Relaxed point defects in La4Se3Si2O7 (I41/amd)

Each is one defect in a periodic cell, named by the atoms that it adds and removes. Nearby atoms may have rearranged, and its site needn't be the most stable one. Unless it was free, the lattice is the bulk crystal's, which may come from another functional.

N in place of one O atom (La16NO27Se12Si8, charge -1), relaxed in r2SCAN:
64
Lattice="6.1534 6.1534 -7.3753 6.1534 6.1534 7.3753 6.1534 -6.1534 -7.3753" pbc="T T T"
O 12.298 0.28 -12.245
Se 9.256 1.281 -11.045
O 10.573 -1.657 -10.401
La 12.329 0.131 -9.839
La 8.288 -0.935 -9.212
Se 12.377 3.075 -9.173
La 9.427 3.081 -8.584
La 15.322 3.075 -8.612
O 7.584 1.462 -8.036
O 7.581 4.691 -8.032
O 17.045 4.848 -7.968
Se 10.51 0.097 -7.395
Se 10.505 6.058 -7.402
O 7.554 -1.128 -6.808
O 15.042 3.076 -6.196
La 9.034 -3.08 -6.075
O 9.561 3.076 -6.146
Si 6.184 -4.594 -5.965
Si 6.183 -1.558 -5.963
O 12.302 3.078 -5.698
La 8.241 0.984 -5.543
Se 6.122 3.076 -5.517
La 8.245 5.173 -5.544
La 16.344 5.209 -5.515
N 6.495 -3.077 -5.373
Si 13.828 3.076 -5.074
Si 10.791 3.076 -5.041
O 6.142 -0.282 -4.866
La 12.279 6.288 -4.935
O 10.595 1.655 -4.268
O 10.595 4.498 -4.268
O 14.035 4.503 -4.305
Se 3.086 -1.28 -3.672
Se 9.232 -1.233 -3.664
Se 9.23 7.389 -3.661
O 7.875 1.659 -3.056
O 7.876 4.493 -3.057
O 4.419 1.658 -3.027
La 6.174 -0.127 -2.458
O 12.315 6.493 -2.501
Si 7.67 3.077 -2.277
Si 4.623 3.077 -2.24
O 12.133 9.23 -2.045
La 2.135 0.937 -1.836
La 10.211 0.975 -1.805
Se 12.342 3.079 -1.811
La 10.21 5.18 -1.807
O 6.156 3.076 -1.63
Si 12.294 7.722 -1.398
Si 12.293 10.738 -1.396
O 8.901 3.077 -1.171
O 3.401 3.078 -1.128
O 10.894 7.456 -0.594
Se 7.964 0.024 0.018
Se 7.959 6.127 0.018
O 1.403 1.13 0.565
O 10.878 1.365 0.661
O 10.876 4.789 0.664
La 9.119 3.075 1.261
Se 6.093 3.081 1.848
La 10.189 7.096 1.86
La 6.129 6.012 2.445
O 7.88 7.802 3.07
O 6.16 5.815 4.878

N in place of one O atom (La16NO27Se12Si8, charge +1), loosely relaxed in r2SCAN:
64
Lattice="6.1534 6.1534 -7.3753 6.1534 6.1534 7.3753 6.1534 -6.1534 -7.3753" pbc="T T T"
O 12.308 0.247 -12.162
O 10.529 -1.664 -10.407
Se 12.323 3.075 -10.353
La 8.254 -0.963 -9.182
La 9.282 3.077 -8.642
La 15.355 3.074 -8.648
O 7.573 1.388 -7.978
O 7.573 4.766 -7.979
O 17.04 4.789 -7.972
Se 10.508 0.142 -7.427
Se 10.503 6.017 -7.425
Se 14.104 6.027 -7.424
O 7.55 -1.375 -6.652
O 9.561 3.079 -6.198
O 15.05 3.078 -6.208
Si 6.157 -4.608 -5.805
Si 6.156 -1.546 -5.804
O 12.306 3.072 -5.784
La 8.288 0.979 -5.508
Se 6.148 3.078 -5.472
La 8.283 5.172 -5.511
La 16.327 5.179 -5.509
Si 10.799 3.077 -5.097
Si 13.816 3.076 -5.102
N 6.183 -3.077 -4.922
La 12.31 6.284 -4.915
O 6.154 -0.247 -4.787
O 10.603 1.664 -4.306
O 10.609 4.494 -4.309
O 14.01 4.491 -4.312
Se 9.328 -1.24 -3.694
Se 9.332 7.391 -3.699
Se 15.282 7.4 -3.693
O 4.381 1.662 -3.03
O 7.926 1.662 -3.035
O 7.933 4.489 -3.038
O 12.309 6.468 -2.463
La 6.154 0.054 -2.42
La 6.157 6.092 -2.42
Si 4.606 3.077 -2.255
Si 7.705 3.077 -2.259
O 12.276 9.23 -2.03
La 2.096 0.966 -1.81
La 10.217 0.969 -1.808
Se 12.316 3.08 -1.807
La 10.214 5.183 -1.808
O 6.156 3.084 -1.68
Si 12.304 7.711 -1.38
Si 12.304 10.75 -1.381
O 3.417 3.076 -1.116
O 8.896 3.075 -1.122
O 10.887 7.517 -0.594
Se 7.952 6.28 -0.043
O 1.399 1.375 0.724
O 10.911 1.39 0.731
O 10.909 4.762 0.732
La 3.153 3.078 1.307
La 9.141 3.074 1.302
Se 6.143 3.082 1.744
La 10.177 7.131 1.868
La 6.15 6.025 2.46
O 7.862 7.815 3.062
Se 9.128 4.906 3.682
O 6.154 5.838 4.909

N in place of one O atom (La16NO27Se12Si8, atomic moments summing to 0.7 μB), relaxed in r2SCAN:
64
Lattice="6.1534 6.1534 -7.3753 6.1534 6.1534 7.3753 6.1534 -6.1534 -7.3753" pbc="T T T"
O 12.314 0.355 -12.281
Se 9.228 1.261 -11.059
O 10.608 -1.645 -10.466
La 12.328 0.119 -9.857
La 8.313 -0.945 -9.209
Se 12.32 3.07 -9.236
La 9.379 3.063 -8.592
La 15.263 3.069 -8.606
O 7.584 1.342 -7.98
O 7.606 4.746 -8.008
O 17.058 4.775 -8.003
Se 10.519 0.033 -7.382
Se 10.543 6.099 -7.361
Se 14.109 6.096 -7.378
N 7.57 -4.684 -6.902
O 7.56 -1.376 -6.754
O 15.061 3.082 -6.166
O 9.578 3.081 -6.14
Si 6.128 -4.57 -6.036
Si 6.13 -1.545 -5.988
O 12.32 3.066 -5.727
La 8.256 5.216 -5.569
La 8.279 0.959 -5.52
Se 6.168 3.077 -5.529
La 16.37 5.193 -5.542
O 5.971 -3.055 -5.356
Si 10.816 3.071 -5.051
Si 13.83 3.067 -5.068
O 6.155 -0.319 -4.88
La 12.327 6.276 -4.908
O 10.64 1.659 -4.251
O 10.671 4.468 -4.223
O 14 4.469 -4.249
Se 3.115 -1.296 -3.69
Se 9.225 -1.282 -3.691
Se 9.244 7.416 -3.703
O 7.904 1.645 -3.07
O 4.466 1.651 -3.085
O 7.914 4.498 -3.08
La 6.162 -0.129 -2.46
O 12.316 6.458 -2.478
Si 4.666 3.081 -2.322
Si 7.703 3.075 -2.304
O 12.325 9.206 -2.048
La 2.174 0.917 -1.83
La 10.182 0.909 -1.835
La 10.175 5.211 -1.836
Se 12.366 3.01 -1.703
O 6.181 3.085 -1.676
Si 12.316 7.7 -1.385
Si 12.33 10.722 -1.403
O 3.449 3.088 -1.212
O 8.921 3.07 -1.187
O 10.885 7.521 -0.622
Se 7.96 6.187 -0.01
O 10.818 1.319 0.616
O 10.886 4.865 0.575
La 3.204 3.059 1.197
La 9.165 3.077 1.247
Se 6.201 3.065 1.819
La 10.202 7.125 1.842
La 6.174 6.021 2.46
O 7.867 7.801 3.087
O 6.172 5.794 4.867

N in place of one O atom (La16NO27Se12Si8, charge +3), loosely relaxed in r2SCAN:
64
Lattice="6.1534 6.1534 -7.3753 6.1534 6.1534 7.3753 6.1534 -6.1534 -7.3753" pbc="T T T"
N 11.774 0.652 -11.937
Se 10.156 1.427 -11.227
O 10.506 -1.694 -10.384
La 8.325 -0.936 -9.236
Se 12.439 3.092 -9.081
La 9.436 3.156 -8.519
O 7.671 1.474 -8.19
O 7.563 4.697 -7.998
O 17.03 4.854 -7.931
Se 10.462 6.037 -7.408
Se 10.501 0.013 -7.323
O 7.538 -1.172 -6.845
O 15.006 3.025 -6.233
La 9.125 -3.094 -6.095
O 9.536 3.055 -6.137
Si 6.15 -1.479 -6.032
Si 6.028 -4.507 -5.94
O 12.274 3.181 -5.686
La 8.25 0.954 -5.553
Se 6.106 3.056 -5.546
La 8.218 5.139 -5.521
La 16.284 5.08 -5.546
O 6.393 -2.981 -5.422
Si 13.812 3.068 -5.09
Si 10.763 3.058 -5.03
La 12.197 6.092 -5.011
O 6.119 -0.296 -4.883
O 10.617 1.637 -4.261
O 10.51 4.472 -4.251
O 14.08 4.515 -4.34
Se 9.21 -1.281 -3.682
Se 9.113 7.396 -3.666
O 7.838 1.632 -3.106
O 7.834 4.47 -3.129
O 4.402 1.619 -3.02
O 12.399 6.536 -2.639
La 6.165 -0.092 -2.466
Si 7.654 3.055 -2.342
La 6.202 6.09 -2.263
Si 4.595 3.039 -2.234
O 12.095 9.257 -2.056
Se 12.38 3.118 -1.859
La 2.105 0.905 -1.837
La 10.195 0.98 -1.829
La 10.222 5.197 -1.826
O 6.148 3.097 -1.653
Si 12.338 7.723 -1.49
Si 12.278 10.748 -1.369
O 8.901 3.082 -1.262
La 9.283 9.191 -1.274
O 3.395 3.029 -1.097
O 10.971 7.391 -0.647
Se 7.927 0.097 0.044
Se 7.981 6.036 0.092
O 10.842 1.601 0.515
O 10.854 4.76 0.622
O 1.266 1.12 0.759
La 9.01 3.127 1.118
Se 6.016 2.935 1.897
La 10.146 7.072 1.883
La 6.125 6 2.502
O 7.833 7.803 3.07
Se 9.129 4.789 3.689
O 6.136 5.837 4.917

N in place of one O atom (La16NO27Se12Si8, charge +2, atomic moments summing to 0.6 μB), loosely relaxed in r2SCAN:
64
Lattice="6.1534 6.1534 -7.3753 6.1534 6.1534 7.3753 6.1534 -6.1534 -7.3753" pbc="T T T"
N 12.886 0.673 -11.919
Se 9.325 1.234 -11.052
O 10.615 -1.673 -10.508
La 12.251 -0.031 -9.664
La 8.215 -0.961 -9.222
Se 12.154 3.092 -9.127
La 9.159 3.044 -8.667
La 15.145 3.136 -8.543
O 7.483 1.23 -8.044
O 7.569 4.884 -7.961
Se 14.161 6.038 -7.432
Se 10.464 -0.111 -7.302
O 7.637 -4.538 -6.847
O 7.596 -1.375 -6.756
O 9.6 3.029 -6.252
O 15.061 3.066 -6.156
Si 6.146 -1.471 -6.039
Si 6.303 -4.502 -5.916
O 12.328 3.162 -5.708
Se 6.191 3.067 -5.57
La 8.325 5.086 -5.56
La 8.293 0.931 -5.511
La 16.384 5.137 -5.534
O 5.911 -2.971 -5.423
Si 10.792 3.071 -5.106
Si 13.835 3.063 -5.045
La 12.401 6.129 -5.029
O 6.174 -0.288 -4.887
O 10.532 4.519 -4.365
O 10.605 1.649 -4.328
O 14.079 4.482 -4.275
Se 8.406 7.531 -3.849
Se 3.082 -1.267 -3.695
Se 9.314 -1.346 -3.699
O 4.442 1.637 -3.115
O 7.903 1.619 -3.03
O 7.945 4.456 -3.016
O 12.2 6.545 -2.657
La 6.12 -0.081 -2.46
Si 4.641 3.062 -2.356
Si 7.7 3.039 -2.243
O 12.521 9.261 -2.06
La 10.203 0.923 -1.862
Se 12.213 3.114 -1.854
La 10.132 5.206 -1.881
La 2.081 1 -1.836
O 6.146 3.076 -1.669
Si 12.265 7.726 -1.502
Si 12.32 10.758 -1.389
O 3.395 3.093 -1.273
O 8.896 3.032 -1.101
O 10.779 7.631 -0.832
O 10.873 10.862 -0.659
Se 4.36 0.11 0.019
Se 7.957 6.193 0.022
O 10.902 4.988 0.538
O 11.064 1.105 0.795
La 3.312 3.134 1.113
La 9.341 3.05 1.283
La 10.205 7.128 1.82
Se 6.286 2.976 1.876
La 6.172 6.001 2.469
O 7.846 7.793 3.089
O 6.154 5.838 4.886
